Relaxed crystal structures

Ti5Fe16Al4Si3 (Immm), relaxed in r2SCAN:
{"group": "Immm", "cell": {"a": 4.01, "b": 5.716, "c": 28.027}, "sites": [["Ti", "2a", 0, 0, 0], ["Fe", "4i", 0, 0, 0.1424], ["Ti", "4i", 0, 0, 0.2857], ["Ti", "4i", 0, 0, 0.4288], ["Si", "2d", 0.5, 0, 0.5], ["Si", "4j", 0.5, 0, 0.3574], ["Al", "4j", 0.5, 0, 0.2146], ["Al", "4j", 0.5, 0, 0.0713], ["Fe", "4h", 0, 0.2446, 0.5], ["Fe", "8l", 0, 0.2529, 0.3571], ["Fe", "8l", 0, 0.2481, 0.2115], ["Fe", "8l", 0, 0.251, 0.0732]]}

TiMn20Si7 (R-3), relaxed in r2SCAN:
{"group": "R-3", "cell": {"a": 10.594, "c": 9.81}, "sites": [["Ti", "3a", 0, 0, 0], ["Mn", "18f", 0.144, 0.4288, -0.0007], ["Si", "3b", 0, 0, 0.5], ["Si", "18f", 0.1444, 0.4321, 0.5016], ["Mn", "6c", 0, 0, 0.2552], ["Mn", "18f", 0.1425, 0.4275, 0.2498], ["Mn", "18f", 0.1381, 0.4239, 0.7515]]}

V3Mn15Fe3Si7 (R3), relaxed in r2SCAN:
{"group": "R3", "cell": {"a": 10.526, "c": 9.73}, "sites": [["Mn", "3a", 0, 0, 0], ["V", "9b", 0.1409, 0.4274, -0.0044], ["Mn", "9b", 0.8595, 0.5723, -0.0049], ["Si", "3a", 0, 0, 0.4924], ["Si", "9b", 0.1422, 0.4226, 0.4966], ["Si", "9b", 0.8573, 0.5727, 0.4996], ["Mn", "3a", 0, 0, 0.2457], ["Mn", "9b", 0.1446, 0.4318, 0.2491], ["Mn", "9b", 0.8551, 0.5698, 0.2458], ["Mn", "3a", 0, 0, 0.7473], ["Mn", "9b", 0.1439, 0.4287, 0.7474], ["Fe", "9b", 0.8573, 0.5692, 0.7458]]}
